Relaxed structures from a DFT study of the aqueous equilibrium [Ni(CH2N5)(H2O)5]⁺ + CH2N5⁻ ⇌ [Ni(CH2N5)2(H2O)4] + H2O; ligand, in any protonation state: 5-aminotetrazolate

They can include metastable forms and fragments. Learned potentials proposed many of the starting structures.

A dissolved species (2 C, 12 H, 10 N, 1 Ni and 4 O atoms, triplet), relaxed in B3LYP-D4 in a continuum of water:
29
pbc="F F F"
Ni 0.625 -0.14 -0.317
N -1.674 -2.188 1.265
C -0.621 -1.717 2.035
N 0.289 -0.856 1.56
N 1.156 -0.643 2.565
N 0.793 -1.361 3.587
N -0.325 -2.053 3.294
H -2.278 -2.833 1.773
H -2.213 -1.412 0.851
N -0.39 2.862 -1.621
C -1.385 2.075 -1.046
N -1.133 0.905 -0.442
N -2.332 0.424 -0.073
N -3.256 1.257 -0.456
N -2.697 2.315 -1.072
H 0.317 3.159 -0.945
H -0.773 3.68 -2.095
O 2.512 -1.156 -0.406
O 1.097 0.576 -2.258
O 1.673 1.46 0.639
O -0.217 -1.907 -1.16
H 2.408 -2.035 -0.806
H 2.873 -1.326 0.479
H 0.7 1.479 -2.333
H 2.049 0.693 -2.4
H 2.536 1.657 0.241
H 1.872 1.097 1.525
H -0.797 -1.715 -1.914
H -0.808 -2.297 -0.472

A dissolved species (2 C, 12 H, 10 N, 1 Ni and 4 O atoms, triplet), relaxed in B3LYP-D4 in a continuum of water:
29
pbc="F F F"
Ni 0.676 -0.18 0.191
N -2.272 -1.949 0.561
C -1.486 -2.264 -0.538
N -0.358 -1.603 -0.83
N 0.14 -2.191 -1.932
N -0.643 -3.172 -2.27
N -1.683 -3.251 -1.417
H -2.532 -0.951 0.561
H -3.091 -2.548 0.644
N 0.574 3.214 -0.193
C -0.656 2.585 -0.023
N -0.787 1.254 0.077
N -2.096 1.035 0.287
N -2.713 2.18 0.331
N -1.838 3.184 0.135
H 0.493 4.23 -0.179
H 1.051 2.92 -1.049
O 1.516 0.398 -1.691
O 2.283 -1.582 0.423
O -0.076 -0.918 2.046
O 1.951 1.203 1.175
H 1.375 -0.387 -2.255
H 2.477 0.527 -1.668
H 3.158 -1.163 0.401
H 2.296 -2.231 -0.3
H -0.363 -0.203 2.636
H -0.901 -1.417 1.831
H 1.863 1.173 2.14
H 1.643 2.105 0.905

A dissolved species (2 C, 12 H, 10 N, 1 Ni and 4 O atoms, triplet), relaxed in B3LYP-D4 in a continuum of water:
29
pbc="F F F"
Ni 0.012 -0.085 -0.226
N 2.881 2.11 0.061
C 2.091 2.144 -1.057
N 0.989 1.398 -1.24
N 0.481 1.794 -2.429
N 1.236 2.721 -2.927
N 2.265 2.974 -2.098
H 2.809 1.257 0.613
H 3.827 2.459 -0.065
N -2.877 -0.528 1.725
C -2.092 -1.652 1.46
N -1.021 -1.618 0.657
N -0.521 -2.864 0.665
N -1.243 -3.603 1.456
N -2.247 -2.874 1.975
H -3.532 -0.696 2.488
H -3.403 -0.225 0.901
O -1.556 0.225 -1.642
O -0.828 1.286 1.157
O 1.615 -0.334 1.187
O 0.899 -1.626 -1.413
H -1.095 0.809 -2.293
H -1.789 -0.584 -2.125
H -1.628 0.85 1.547
H -1.15 2.099 0.736
H 1.98 -1.234 1.165
H 1.302 -0.211 2.098
H 1.864 -1.556 -1.493
H 0.731 -2.435 -0.885

A dissolved species (2 C, 12 H, 10 N, 1 Ni and 4 O atoms, triplet), relaxed in B3LYP-D4 in a continuum of water:
29
pbc="F F F"
Ni 0.07 -0.019 -1.15
N 2.889 1.307 3.167
C 1.814 1.235 2.314
N 1.84 0.652 1.108
N 0.614 0.883 0.613
N -0.111 1.553 1.46
N 0.616 1.8 2.555
H 3.591 0.582 3.04
H 2.651 1.464 4.144
N -2.702 0.017 0.849
C -2.197 -1.234 0.521
N -1.09 -1.407 -0.216
N -0.953 -2.736 -0.37
N -1.944 -3.328 0.231
N -2.751 -2.415 0.809
H -3.552 -0.036 1.408
H -2.006 0.628 1.294
O -0.247 -0.957 -3.036
O 1.836 -1.19 -0.92
O 1.189 1.425 -2.238
O -1.655 1.168 -1.497
H -1.037 -0.601 -3.476
H -0.432 -1.904 -2.922
H 2.209 -0.76 -0.113
H 1.6 -2.093 -0.651
H 1.634 1.053 -3.017
H 1.898 1.83 -1.712
H -1.476 2.119 -1.419
H -2.3 0.963 -0.778

A dissolved species (2 C, 12 H, 10 N, 1 Ni and 4 O atoms, triplet), relaxed in B3LYP-D4 in a continuum of water:
29
pbc="F F F"
Ni 0.01 -0.324 0.126
N -0.09 5.005 0.604
C -0.405 3.683 0.807
N -1.428 3.257 1.575
N -1.424 1.927 1.449
N -0.456 1.582 0.651
N 0.22 2.653 0.217
H 0.866 5.179 0.305
H -0.4 5.636 1.339
N -0.079 -2.524 -2.618
C 0.366 -3.021 -1.391
N 0.527 -2.249 -0.309
N 0.942 -3.073 0.667
N 1.002 -4.285 0.197
N 0.648 -4.293 -1.1
H 0.612 -1.909 -3.056
H -0.31 -3.274 -3.269
O -1.28 -0.237 -1.569
O -1.674 -0.897 1.317
O 1.321 -0.565 1.801
O 1.548 0.558 -1.058
H -2.212 -0.264 -1.301
H -1.124 -1.065 -2.09
H -1.955 -0.049 1.722
H -1.441 -1.477 2.059
H 1.387 -1.542 1.877
H 0.944 -0.258 2.641
H 1.444 1.51 -0.829
H 2.44 0.315 -0.764

A dissolved species (2 C, 12 H, 10 N, 1 Ni and 4 O atoms, triplet), relaxed in B3LYP-D4 in a continuum of water:
29
pbc="F F F"
Ni -0.211 0.111 0.296
N 3.78 1.65 -2.923
C 3.124 1.1 -1.848
N 3.74 0.626 -0.746
N 2.751 0.253 0.069
N 1.612 0.49 -0.514
N 1.79 1.026 -1.729
H 4.746 1.352 -3.033
H 3.259 1.643 -3.796
N -2.326 -2.575 1.117
C -2.8 -1.278 1.327
N -2.048 -0.188 1.126
N -2.84 0.858 1.414
N -4.018 0.415 1.746
N -4.031 -0.929 1.706
H -1.64 -2.851 1.825
H -3.085 -3.258 1.116
O -0.318 -1.792 -0.649
O -0.309 2.03 1.239
O -0.99 1.002 -1.491
O 0.864 -0.719 1.943
H -1.032 -2.301 -0.183
H 0.491 -2.315 -0.538
H -1.271 2.136 1.398
H -0.056 2.763 0.654
H -1.517 0.379 -2.017
H -0.163 1.147 -2.003
H 0.698 -0.252 2.778
H 1.798 -0.525 1.715

A dissolved species (2 C, 12 H, 10 N, 1 Ni and 4 O atoms, triplet), relaxed in B3LYP-D4 in a continuum of water:
29
pbc="F F F"
Ni -0.541 -0.719 0.334
N 0.186 1.019 -2.517
C -0.646 1.619 -1.673
N -1.073 1.101 -0.509
N -1.885 2.011 0.062
N -1.991 3.055 -0.668
N -1.224 2.838 -1.765
H 0.441 0.034 -2.253
H 0.404 1.439 -3.414
N 2.927 -0.258 -0.224
C 2.417 0.068 1.005
N 1.112 0.009 1.312
N 1.016 0.462 2.578
N 2.199 0.772 3.01
N 3.116 0.542 2.049
H 3.903 -0.539 -0.23
H 2.293 -0.834 -0.789
O -1.627 -0.108 2.132
O -2.41 -1.52 -0.4
O -0.302 -2.654 1.276
O 0.516 -1.352 -1.279
H -1.145 3.538 -2.503
H -2.117 0.695 1.883
H -0.861 0.22 2.661
H -2.576 -1.283 -1.326
H -2.432 -2.49 -0.381
H 0.587 -2.994 1.084
H -0.337 -2.586 2.244
H 0.049 -2.086 -1.703

A dissolved species (2 C, 10 H, 10 N, 1 Ni and 3 O atoms, triplet), relaxed in B3LYP-D4 in a continuum of water:
26
pbc="F F F"
Ni 0.905 -0.544 -0.266
N -1.584 -1.838 -2.041
C -1.922 -0.832 -1.237
N -1.076 -0.155 -0.441
N -1.792 0.791 0.2
N -3.02 0.744 -0.15
N -3.132 -0.261 -1.052
H -2.306 -2.38 -2.505
H -0.629 -2.223 -1.88
N 0.256 1.273 2.611
C 1.175 1.812 1.716
N 1.462 1.233 0.541
N 2.387 2.019 -0.036
N 2.66 3.005 0.767
N 1.913 2.911 1.883
H 0.221 1.791 3.488
H -0.681 1.219 2.198
O 0.993 -2.299 -1.115
O 1.532 0.337 -2.116
O 0.827 -1.335 1.707
H -4.029 -0.494 -1.478
H 0.912 -3.004 -0.457
H 2.107 1.079 -1.833
H 2.095 -0.25 -2.646
H 0.589 -0.587 2.309
H 0.139 -2.008 1.833

A dissolved species (2 C, 12 H, 10 N, 1 Ni and 4 O atoms, triplet), relaxed in B3LYP-D4 in a continuum of water:
29
pbc="F F F"
Ni -0.476 -0.751 0.326
N 0.077 0.895 -2.654
C -0.626 1.554 -1.741
N -0.94 1.092 -0.518
N -1.66 2.048 0.099
N -1.811 3.07 -0.655
N -1.172 2.79 -1.816
H 0.374 -0.072 -2.37
H 0.258 1.302 -3.565
N 2.945 -0.164 -0.207
C 2.449 0.059 1.05
N 1.154 -0.081 1.371
N 1.056 0.287 2.665
N 2.231 0.624 3.099
N 3.142 0.497 2.113
H 3.932 -0.399 -0.252
H 2.319 -0.737 -0.788
O -1.621 -0.104 2.078
O -2.306 -1.586 -0.465
O -0.275 -2.689 1.276
O 0.588 -1.357 -1.292
H -1.152 3.46 -2.585
H -1.994 0.76 1.825
H -0.867 0.121 2.672
H -3.05 -0.965 -0.405
H -2.204 -1.758 -1.416
H 0.391 -2.665 1.982
H -1.093 -2.973 1.715
H 0.332 -2.256 -1.542

A dissolved species (2 C, 12 H, 10 N, 1 Ni and 4 O atoms, triplet), relaxed in B3LYP-D4 in a continuum of water:
29
pbc="F F F"
Ni -0.207 -0.108 0.014
N -2.315 -0.154 -2.739
C -2.876 0.092 -1.56
N -2.223 0.162 -0.386
N -3.145 0.406 0.568
N -4.316 0.495 0.066
N -4.18 0.304 -1.268
H -1.267 -0.215 -2.72
H -2.866 -0.115 -3.59
N 4.838 0.669 1.67
C 3.676 0.019 1.328
N 2.549 0.633 0.936
N 1.721 -0.378 0.645
N 2.296 -1.528 0.843
N 3.544 -1.321 1.278
H 5.473 0.128 2.253
H 4.715 1.624 1.999
O -0.367 -2.267 0.121
O 0.229 -0.093 -1.957
O -0.835 -0.083 2.113
O 0.231 2.011 0.235
H -4.986 0.329 -1.891
H -0.533 -2.643 -0.758
H 0.554 -2.523 0.34
H 1.019 -0.627 -2.12
H -1.77 0.199 2.093
H -0.372 0.597 2.626
H 1.179 1.946 0.496
H 0.237 2.44 -0.635

A dissolved species (2 C, 8 H, 10 N, 1 Ni and 2 O atoms, singlet), relaxed in B3LYP-D4 in a continuum of water:
23
pbc="F F F"
Ni -0.074 0.022 -0.167
N -1.266 -0.589 -3.32
C -1.302 0.64 -2.817
N -0.86 1.025 -1.603
N -1.06 2.361 -1.504
N -1.588 2.815 -2.57
N -1.751 1.767 -3.409
H -1.048 -1.326 -2.631
H -1.741 -0.794 -4.194
N 2.269 -0.952 4.364
C 1.621 -1.165 3.175
N 1.193 -0.198 2.356
N 0.693 -0.873 1.309
N 0.806 -2.16 1.474
N 1.391 -2.387 2.646
H 2.238 -1.732 5.017
H 2.097 -0.051 4.801
O -0.695 -1.548 -0.881
O 0.644 1.66 0.574
H -2.164 1.886 -4.335
H -0.339 -2.278 -0.35
H 0.038 2.421 0.558
H 0.897 1.46 1.508

A dissolved species (2 C, 8 H, 10 N, 1 Ni and 2 O atoms, singlet), relaxed in B3LYP-D4 in a continuum of water:
23
pbc="F F F"
Ni -0.206 -0.316 -0.126
N -1.657 0.223 2.931
C -1.903 -0.897 2.26
N -1.414 -1.233 1.049
N -1.935 -2.44 0.724
N -2.706 -2.86 1.645
N -2.709 -1.92 2.617
H -1.975 0.321 3.89
H -0.876 0.783 2.556
N 3.274 2.785 -2.503
C 2.414 1.747 -2.248
N 1.735 1.588 -1.104
N 0.988 0.504 -1.338
N 1.195 0.029 -2.538
N 2.094 0.792 -3.148
H 3.682 3.223 -1.68
H 3.95 2.612 -3.243
O 0.36 0.763 1.241
O -0.84 -1.402 -1.601
H -3.259 -2.036 3.469
H 0.967 1.417 0.857
H -0.18 -1.348 -2.329
H -1 -2.337 -1.383

A dissolved species (2 C, 8 H, 10 N, 1 Ni and 2 O atoms, singlet), relaxed in B3LYP-D4 in a continuum of water:
23
pbc="F F F"
Ni 0.294 0.358 0.091
N -0.592 -2.958 0.079
C 0.53 -2.57 0.67
N 1.007 -1.31 0.731
N 2.182 -1.357 1.404
N 2.456 -2.55 1.753
N 1.446 -3.331 1.308
H -1.208 -2.169 -0.192
H -0.929 -3.909 0.193
N -2.006 1.733 -2.096
C -1.236 2.529 -1.299
N -0.3 2.076 -0.442
N 0.288 3.177 0.085
N -0.271 4.225 -0.423
N -1.234 3.869 -1.297
H -2.091 0.775 -1.747
H -2.861 2.158 -2.447
O 2.021 1.171 0.403
O -1.345 -0.411 -0.299
H 1.442 -4.338 1.473
H 1.877 2.118 0.621
H 2.526 0.745 1.12
H -1.995 -0.028 0.31

A dissolved species (2 C, 8 H, 10 N, 1 Ni and 2 O atoms, singlet), relaxed in B3LYP-D4 in a continuum of water:
23
pbc="F F F"
Ni 0.3 0.312 -0.146
N -0.526 -2.832 0.968
C 0.728 -2.55 0.634
N 1.193 -1.357 0.211
N 2.525 -1.497 0.002
N 2.902 -2.683 0.27
N 1.805 -3.364 0.669
H -0.802 -3.793 1.141
H -1.199 -2.096 0.686
N -2.744 2.041 0.116
C -1.625 2.622 -0.395
N -0.44 2.007 -0.589
N 0.368 2.936 -1.161
N -0.293 4.036 -1.294
N -1.549 3.888 -0.832
H -2.604 1.131 0.55
H -3.423 2.664 0.544
O 2.03 1.172 -0.199
O -1.365 -0.472 0.023
H 1.859 -4.348 0.937
H 2.745 0.609 -0.546
H 1.935 1.979 -0.759
H -1.82 -0.405 -0.83

A dissolved species (2 C, 8 H, 10 N, 1 Ni and 2 O atoms, singlet), relaxed in B3LYP-D4 in a continuum of water:
23
pbc="F F F"
Ni 0.003 0 -0.001
N -1.062 -2.729 -1.671
C -1.103 -2.735 -0.274
N -0.647 -1.711 0.469
N -0.861 -2.049 1.75
N -1.442 -3.21 1.772
N -1.608 -3.674 0.52
H -0.118 -2.908 -2.027
H -1.696 -3.422 -2.07
N 1.051 2.731 1.671
C 1.101 2.736 0.275
N 0.651 1.711 -0.47
N 0.874 2.049 -1.75
N 1.453 3.211 -1.769
N 1.609 3.676 -0.516
H 1.678 3.429 2.074
H 0.104 2.902 2.022
O 0.989 0.036 1.621
O -0.984 -0.036 -1.624
H 0.523 -0.47 2.316
H 1.121 0.981 1.935
H -1.121 -0.981 -1.934
H -0.516 0.465 -2.32

A dissolved species (2 C, 8 H, 10 N, 1 Ni and 2 O atoms, singlet), relaxed in B3LYP-D4 in a continuum of water:
23
pbc="F F F"
Ni 0.228 0.427 0.357
N -2.714 0.129 -1.281
C -2.442 1.307 -0.586
N -1.323 1.483 0.138
N -1.389 2.728 0.639
N -2.484 3.28 0.214
N -3.174 2.417 -0.555
H -2.971 -0.64 -0.655
H -3.46 0.257 -1.967
N 1.386 -2.588 -0.643
C 2.207 -1.769 0.132
N 1.803 -0.582 0.616
N 2.849 -0.071 1.286
N 3.841 -0.901 1.185
N 3.476 -1.982 0.47
H 1.918 -3.314 -1.123
H 0.648 -3.031 -0.088
O 0.567 1.319 2.003
O -0.04 -0.371 -1.342
H 0.213 2.232 1.976
H 1.53 1.361 2.174
H 0.34 -1.292 -1.372
H -1.009 -0.396 -1.579

A dissolved species (2 C, 8 H, 10 N, 1 Ni and 2 O atoms, singlet), relaxed in B3LYP-D4 in a continuum of water:
23
pbc="F F F"
Ni -0.052 -0.163 0.345
N 0.932 4.258 -2.188
C 0.904 2.925 -1.876
N 0.275 2.403 -0.816
N 0.582 1.101 -0.89
N 1.341 0.838 -1.916
N 1.57 1.972 -2.568
H 0.164 4.812 -1.82
H 1.164 4.472 -3.155
N -0.43 -3.489 0.427
C -0.762 -2.753 1.565
N -0.696 -1.41 1.607
N -1.051 -1.052 2.852
N -1.295 -2.132 3.529
N -1.129 -3.221 2.753
H -1.133 -3.398 -0.313
H -0.302 -4.479 0.639
O -1.248 1.155 1.004
O 1.179 -1.441 -0.324
H -0.941 2.036 0.683
H -1.311 1.176 1.977
H 0.801 -2.365 -0.267
H 1.439 -1.244 -1.245

A dissolved species (2 C, 8 H, 10 N, 1 Ni and 2 O atoms, singlet), relaxed in B3LYP-D4 in a continuum of water:
23
pbc="F F F"
Ni 0 0 0
N -2.014 -0.631 2.688
C -2.43 -0.938 1.464
N -1.751 -0.748 0.313
N -2.553 -1.163 -0.696
N -3.666 -1.591 -0.246
N -3.62 -1.464 1.099
H -0.996 -0.425 2.731
H -2.54 -0.953 3.494
N 2.015 0.629 -2.688
C 2.431 0.937 -1.463
N 1.751 0.748 -0.313
N 2.553 1.165 0.695
N 3.665 1.593 0.246
N 3.619 1.465 -1.1
H 0.996 0.423 -2.731
H 2.54 0.952 -3.493
O 0.448 -0.336 1.786
O -0.448 0.336 -1.785
H -4.405 -1.744 1.687
H 4.405 1.745 -1.688
H 1.263 0.144 1.995
H -1.262 -0.145 -1.995

A dissolved species (2 C, 8 H, 10 N, 1 Ni and 2 O atoms, singlet), relaxed in B3LYP-D4 in a continuum of water:
23
pbc="F F F"
Ni 1.629 -0.118 0.375
N -2.209 1.45 -2.876
C -0.992 1.324 -2.256
N -0.74 0.487 -1.241
N 0.532 0.751 -0.921
N 1.027 1.683 -1.693
N 0.09 2.074 -2.55
H -2.176 1.848 -3.811
H -2.82 0.64 -2.803
N -1.494 -1.646 0.489
C -0.923 -1.107 1.572
N 0.234 -0.421 1.631
N 0.439 -0.081 2.929
N -0.508 -0.523 3.658
N -1.37 -1.164 2.843
H -1.339 -1.098 -0.374
H -2.428 -2.032 0.611
O 2.864 -0.927 1.463
O 3.104 0.209 -0.836
H -2.225 -1.592 3.202
H 2.489 -1.149 2.326
H 2.886 0.999 -1.378
H 3.931 0.394 -0.359

A dissolved species (2 C, 8 H, 10 N, 1 Ni and 2 O atoms, singlet), relaxed in B3LYP-D4 in a continuum of water:
23
pbc="F F F"
Ni -0.28 0.11 0.549
N -0.379 -3.31 -3.364
C -0.651 -2.7 -2.168
N -0.147 -1.521 -1.782
N -0.631 -1.374 -0.544
N -1.378 -2.384 -0.19
N -1.415 -3.249 -1.195
H -0.09 -2.69 -4.116
H -1.053 -4.014 -3.654
N 1.985 2.582 0.57
C 0.996 2.574 1.555
N 0.079 1.595 1.656
N -0.716 1.924 2.687
N -0.309 3.061 3.165
N 0.767 3.499 2.482
H 2.418 3.502 0.476
H 2.718 1.891 0.755
O 0.366 1.045 -0.962
O -0.987 -0.829 2.042
H 1.107 1.669 -0.716
H 0.657 0.415 -1.654
H -1.472 -0.243 2.655
H -1.583 -1.551 1.752

A dissolved species with 12 outer waters (2 C, 36 H, 10 N, 1 Ni and 16 O atoms, triplet), relaxed in B3LYP-D4 in a continuum of water:
65
pbc="F F F"
Ni -0.032 0.451 -0.725
N -2.575 -1.498 0.676
C -1.501 -1.201 1.478
N -0.505 -0.36 1.138
N 0.362 -0.406 2.164
N -0.071 -1.233 3.062
N -1.247 -1.751 2.673
H -3.277 -2.076 1.133
H -2.975 -0.681 0.185
N -1.004 3.519 -1.88
C -2.02 2.683 -1.473
N -1.827 1.442 -1.001
N -3.06 0.952 -0.773
N -3.945 1.841 -1.096
N -3.33 2.955 -1.541
H -0.198 3.495 -1.249
H -1.313 4.464 -2.099
O 1.936 -0.387 -0.676
O 0.416 1.119 -2.747
O 0.761 2.237 0.019
O -0.729 -1.41 -1.519
H 1.889 -1.376 -0.775
H 2.418 -0.218 0.166
H 0.13 2.048 -2.854
H 1.375 1.081 -2.969
H 1.745 2.32 0.068
H 0.413 2.444 0.928
H -0.842 -1.401 -2.505
H -1.565 -1.699 -1.103
O -0.246 2.726 2.465
H -1.231 2.742 2.347
H -0.062 1.88 2.903
O -1.548 -4.308 3.709
H -1.595 -3.371 3.378
H -1.946 -4.286 4.592
O 2.071 -2.212 -3.839
H 1.975 -2.607 -2.949
H 2.52 -1.357 -3.671
O 2.998 0.213 1.8
H 2.056 0.041 2.082
H 3.546 -0.455 2.24
O 3.469 2.464 0.31
H 3.95 2.204 -0.491
H 3.484 1.667 0.886
O 3.009 0.349 -3.033
H 3.857 0.815 -3.066
H 2.847 0.119 -2.085
O -0.49 -1.122 -4.184
H 0.39 -1.571 -4.168
H -0.272 -0.204 -3.919
O 1.751 -4.654 1.009
H 1.59 -4.329 1.932
H 2.625 -5.072 1.037
O 1.218 -3.815 3.575
H 0.313 -4.175 3.717
H 1.053 -2.851 3.541
O 1.499 -2.984 -1.141
H 1.571 -3.583 -0.357
H 0.565 -2.689 -1.194
O -3.89 4.841 0.485
H -3.765 4.343 -0.358
H -3.282 5.593 0.424
O -2.96 2.777 2.121
H -3.223 1.983 1.63
H -3.272 3.531 1.565

A dissolved species with 12 outer waters (2 C, 36 H, 10 N, 1 Ni and 16 O atoms, triplet), relaxed in B3LYP-D4 in a continuum of water:
65
pbc="F F F"
Ni 0.66 -0.035 -0.952
N 2.187 3.601 2.739
C 1.916 2.393 2.172
N 1.491 2.212 0.911
N 1.293 0.888 0.807
N 1.58 0.299 1.928
N 1.978 1.21 2.817
H 2.378 4.362 2.094
H 2.761 3.595 3.588
N -1.941 0.266 1.285
C -1.736 -0.985 0.742
N -0.68 -1.308 -0.026
N -0.896 -2.569 -0.421
N -2.024 -2.986 0.064
N -2.585 -2.017 0.805
H -2.789 0.339 1.861
H -1.13 0.637 1.779
O 0.251 -0.868 -2.84
O 2.233 -1.484 -0.894
O 1.853 1.378 -2.029
O -0.963 1.361 -1.139
H 0.323 -0.167 -3.525
H -0.641 -1.263 -2.988
H 2.36 -1.83 0.028
H 1.929 -2.281 -1.399
H 2.727 0.956 -2.244
H 2.063 2.126 -1.446
H -0.659 2.307 -1.103
H -1.524 1.239 -0.339
O 3.804 3.421 5.285
H 3.522 2.483 5.42
H 3.385 3.914 6.006
O 2.314 -2.339 1.688
H 1.958 -1.447 1.939
H 1.565 -2.948 1.784
O -2.39 1.082 -3.49
H -2.46 0.108 -3.574
H -1.975 1.203 -2.606
O -2.241 -1.768 -3.568
H -2.752 -2.459 -3.076
H -2.172 -2.102 -4.476
O -3.62 -3.688 -2.147
H -3.464 -4.574 -2.508
H -3.107 -3.661 -1.306
O 0.276 1.439 -4.435
H 0.761 1.74 -3.642
H -0.675 1.47 -4.188
O 4.044 -0.127 -2.42
H 4.842 0.161 -1.951
H 3.584 -0.743 -1.802
O 1.116 -3.773 -1.902
H 0.307 -3.44 -1.43
H 0.896 -3.717 -2.844
O -4.43 0.488 2.96
H -4.735 -0.418 2.709
H -5.067 1.089 2.546
O -4.953 -2.11 2.202
H -5.678 -2.204 1.566
H -4.118 -2.139 1.653
O 2.998 0.783 5.331
H 2.575 0.872 4.43
H 2.267 0.597 5.939
O 0.01 3.846 -0.751
H 0.552 4.194 -1.474
H 0.647 3.387 -0.14
